Relaxed structures: I4/mmm In(110) on Pmmn RuB2(110)

6 cells of In(110) on 3 of RuB2(110), with [1-1-1] along [1-11]; the film is strained by +2.7% and −2.8% in the plane and +0.5% along its normal. The learned potential PET-MAD placed the film on the substrate, for up to three pairs of terminations. DFT then relaxed up to 6 Å on each side of the interface, with the rest of the substrate held and the rest of the film rigid, and the same atoms of each slab alone.

The interface (B60In30Ru30), relaxed in r2SCAN+rVV10:
120
Lattice="4.0377 5.4553 0 -8.0754 5.4553 0 0 0 35.84" pbc="T T F"
B -1.435 1.454 6.994
B -2.599 4.181 6.994
B 1.439 4.181 6.994
B -5.473 6.909 6.994
B -1.435 6.909 6.994
B -2.599 9.636 6.994
Ru -4.652 3.344 7.386
Ru -0.614 3.344 7.386
Ru -7.456 6.069 7.386
Ru -3.418 6.069 7.386
Ru 0.62 6.069 7.386
Ru -4.652 8.799 7.386
B -2.592 2.57 7.656
B 1.445 2.57 7.656
B -5.475 5.298 7.651
B -1.438 5.298 7.651
B 2.6 5.298 7.651
B -2.592 8.025 7.656
B -1.461 2.943 9.28
B -6.612 5.67 9.28
B -2.575 5.67 9.28
B 1.463 5.67 9.28
B -5.498 8.398 9.28
B -1.461 8.398 9.28
Ru 0.616 2.172 9.793
Ru -4.651 4.9 9.793
Ru -0.613 4.9 9.793
Ru 3.424 4.9 9.793
Ru -3.421 7.628 9.793
Ru 0.616 7.628 9.793
B -1.467 1.389 10.233
B -2.568 4.117 10.233
B 1.47 4.117 10.233
B -5.505 6.844 10.233
B -1.467 6.844 10.233
B -2.568 9.572 10.233
B -5.5 4.454 11.711
B -1.463 4.454 11.711
B 2.575 4.454 11.711
B -6.613 7.182 11.711
B -2.575 7.182 11.711
B 1.463 7.182 11.711
Ru -0.618 0.954 12.186
Ru -3.42 3.682 12.186
Ru 0.618 3.682 12.186
Ru -4.656 6.41 12.186
Ru -0.618 6.41 12.186
Ru -3.42 9.137 12.186
B -1.463 2.91 12.662
B -6.613 5.637 12.662
B -2.575 5.637 12.662
B 1.463 5.637 12.662
B -5.5 8.365 12.662
B -1.463 8.365 12.662
B -2.568 3.248 14.145
B 1.472 3.249 14.146
B -5.509 5.976 14.143
B -1.469 5.976 14.145
B 2.567 5.977 14.144
B -2.567 8.705 14.144
Ru -0.609 2.462 14.605
Ru -7.466 5.193 14.608
Ru -3.429 5.193 14.608
Ru 0.611 5.193 14.608
Ru -4.649 7.914 14.606
Ru -0.611 7.918 14.606
B -5.504 4.423 15.095
B -1.469 4.427 15.095
B 2.569 4.43 15.099
B -6.611 7.151 15.101
B -2.566 7.156 15.095
B 1.467 7.155 15.098
B -5.492 7.532 16.649
B -1.445 2.061 16.658
B -6.624 4.784 16.652
B -2.594 4.787 16.658
B 1.461 4.796 16.668
B -1.46 7.518 16.67
Ru 0.634 1.285 17.031
Ru -4.65 4.031 17.026
Ru -0.614 4.03 17.008
Ru -3.439 6.739 17.014
Ru 0.606 6.755 17.009
Ru -4.641 9.478 16.998
B -5.473 5.942 17.418
B -1.452 5.94 17.45
B -2.576 3.214 17.454
B 1.467 3.229 17.46
B 2.577 5.953 17.478
B -2.592 8.668 17.485
In 3.746 5.215 19.537
In 1.411 2.456 19.676
In -5.42 3.912 19.692
In -1.023 4.62 19.669
In -3.475 6.811 19.707
In 1.224 7.237 19.651
In 1.327 4.91 21.771
In -1.094 7.054 21.832
In -0.744 2.234 21.901
In -3.175 4.357 21.851
In -5.912 6.031 21.907
In -3.929 8.829 21.955
In -0.212 0.146 24.191
In -2.903 1.964 24.191
In 1.807 2.874 24.191
In -5.595 3.783 24.191
In -0.885 4.692 24.191
In -3.576 6.51 24.191
In -0.549 2.413 26.517
In -3.241 4.231 26.517
In 1.469 5.141 26.517
In -5.933 6.05 26.517
In -1.222 6.959 26.517
In -3.914 8.778 26.517
In 1.805 2.87 28.867
In -0.887 4.689 28.867
In 3.824 5.598 28.867
In -3.578 6.507 28.867
In 1.132 7.416 28.867
In -1.559 9.235 28.867

The strained slab of I4/mmm In(110) alone (In30), relaxed in r2SCAN+rVV10:
30
Lattice="4.0377 5.4553 0 -8.0754 5.4553 0 0 0 22.4" pbc="T T F"
In 1.772 2.855 6.33
In -0.919 4.673 6.33
In 3.791 5.583 6.33
In -3.611 6.492 6.33
In 1.099 7.401 6.33
In -1.592 9.219 6.33
In -0.582 2.401 8.735
In -3.274 4.219 8.735
In 1.437 5.128 8.735
In -5.965 6.037 8.735
In -1.255 6.947 8.735
In -3.947 8.765 8.735
In 1.775 2.852 11.2
In -0.917 4.67 11.2
In 3.794 5.58 11.2
In -3.609 6.489 11.2
In 1.102 7.398 11.2
In -1.59 9.216 11.2
In -0.582 2.392 13.526
In -3.274 4.21 13.526
In 1.437 5.119 13.526
In -5.965 6.028 13.526
In -1.255 6.938 13.526
In -3.946 8.756 13.526
In 1.773 2.849 15.877
In -0.919 4.667 15.877
In 3.792 5.576 15.877
In -3.611 6.486 15.877
In 1.1 7.395 15.877
In -1.592 9.213 15.877
